Relaxed structures: R-3m NiCl2(0001) on P-3m1 Pd3P2S8(0001)

4 cells of NiCl2(0001) on 1 of Pd3P2S8(0001), with [11-20] along [11-20]; the film is strained by −0.4% and −0.4% in the plane and +0.5% along its normal. The learned potential PET-MAD placed the film on the substrate, for up to three pairs of terminations. DFT then relaxed up to 6 Å on each side of the interface, with the rest of the substrate held and the rest of the film rigid, and the same atoms of each slab alone.

The interface (32 Cl, 16 Ni, 6 P, 9 Pd and 24 S atoms), relaxed in r2SCAN+rVV10:
87
Lattice="6.8632 0 0 -3.4316 5.9437 0 0 0 60.48" pbc="T T F"
S 3.428 1.979 7.172
P 3.432 1.985 9.069
S 1.843 1.07 10.137
S 5.018 1.069 10.14
S 3.434 3.817 10.137
Pd 3.429 0 11.493
Pd -1.714 2.975 11.496
Pd 1.711 2.977 11.491
S 0.001 2.13 12.845
S -1.588 4.881 12.849
S 1.585 4.881 12.844
P 0 3.963 13.907
S 3.432 1.981 14.431
S 0 3.963 15.813
P 3.432 1.981 16.337
S 1.845 1.066 17.391
S 5.018 1.066 17.391
S 3.432 3.813 17.391
Pd 3.432 0 18.752
Pd -1.716 2.972 18.752
Pd 1.716 2.972 18.752
S 0 2.131 20.114
S -1.586 4.878 20.114
S 1.586 4.878 20.114
P 0 3.963 21.168
S 3.432 1.981 21.692
S 0 3.963 23.074
P 3.432 1.981 23.598
S 1.843 1.061 24.652
S 5.02 1.061 24.653
S 3.433 3.815 24.654
Pd -1.713 2.97 26.01
Pd 1.713 2.971 26.008
Pd 0 5.937 26.01
S 0.001 2.127 27.367
S -1.582 4.872 27.373
S 1.585 4.874 27.369
P 0.004 3.954 28.446
S 0.008 3.948 30.339
Cl 0.529 2.054 33.481
Cl 3.962 2.056 33.477
Cl -1.19 5.03 33.486
Cl 2.245 5.028 33.478
Ni 0.527 0.075 34.812
Ni 3.962 0.076 34.807
Ni -1.187 3.046 34.808
Ni 2.246 3.046 34.806
Cl 2.246 1.066 36.134
Cl 5.675 1.066 36.135
Cl 0.53 4.037 36.133
Cl 3.96 4.036 36.134
Cl 0.53 0.075 39.215
Cl 3.961 0.075 39.215
Cl -1.186 3.046 39.215
Cl 2.245 3.046 39.215
Ni 2.245 1.065 40.54
Ni 5.677 1.065 40.54
Ni 0.53 4.037 40.54
Ni 3.961 4.037 40.54
Cl 0.53 2.056 41.865
Cl 3.961 2.056 41.865
Cl -1.186 5.028 41.865
Cl 2.245 5.028 41.865
Cl 2.245 1.065 44.94
Cl 5.677 1.065 44.94
Cl 0.53 4.037 44.94
Cl 3.961 4.037 44.94
Ni 0.53 2.056 46.265
Ni 3.961 2.056 46.265
Ni -1.186 5.028 46.265
Ni 2.245 5.028 46.265
Cl 0.53 0.075 47.589
Cl 3.961 0.075 47.589
Cl -1.186 3.046 47.589
Cl 2.245 3.046 47.589
Cl 0.53 2.056 50.664
Cl 3.961 2.056 50.664
Cl -1.186 5.028 50.664
Cl 2.245 5.028 50.664
Ni 0.53 0.075 51.989
Ni 3.961 0.075 51.989
Ni -1.186 3.046 51.989
Ni 2.245 3.046 51.989
Cl 2.245 1.065 53.314
Cl 5.677 1.065 53.314
Cl 0.53 4.037 53.314
Cl 3.961 4.037 53.314

The strained slab of R-3m NiCl2(0001) alone (32 Cl and 16 Ni atoms), relaxed in r2SCAN+rVV10:
48
Lattice="6.8632 0 0 -3.4316 5.9437 0 0 0 33.6" pbc="T T F"
Cl 0.53 2.056 6.888
Cl 3.961 2.056 6.888
Cl -1.186 5.028 6.888
Cl 2.245 5.028 6.888
Ni 0.53 0.075 8.213
Ni 3.961 0.075 8.213
Ni -1.186 3.046 8.213
Ni 2.246 3.046 8.213
Cl 2.245 1.065 9.538
Cl 5.677 1.065 9.538
Cl 0.53 4.037 9.538
Cl 3.961 4.037 9.538
Cl 0.53 0.075 12.613
Cl 3.961 0.075 12.613
Cl -1.186 3.046 12.613
Cl 2.246 3.046 12.613
Ni 2.245 1.065 13.938
Ni 5.677 1.065 13.938
Ni 0.53 4.037 13.938
Ni 3.961 4.037 13.938
Cl 0.53 2.056 15.263
Cl 3.961 2.056 15.263
Cl -1.186 5.028 15.263
Cl 2.245 5.028 15.263
Cl 2.245 1.065 18.337
Cl 5.677 1.065 18.337
Cl 0.53 4.037 18.337
Cl 3.961 4.037 18.337
Ni 0.53 2.056 19.662
Ni 3.961 2.056 19.662
Ni -1.186 5.028 19.662
Ni 2.245 5.028 19.662
Cl 0.53 0.075 20.987
Cl 3.961 0.075 20.987
Cl -1.186 3.046 20.987
Cl 2.246 3.046 20.987
Cl 0.53 2.056 24.062
Cl 3.961 2.056 24.062
Cl -1.186 5.028 24.062
Cl 2.245 5.028 24.062
Ni 0.53 0.075 25.387
Ni 3.961 0.075 25.387
Ni -1.186 3.046 25.387
Ni 2.246 3.046 25.387
Cl 2.245 1.065 26.712
Cl 5.677 1.065 26.712
Cl 0.53 4.037 26.712
Cl 3.961 4.037 26.712
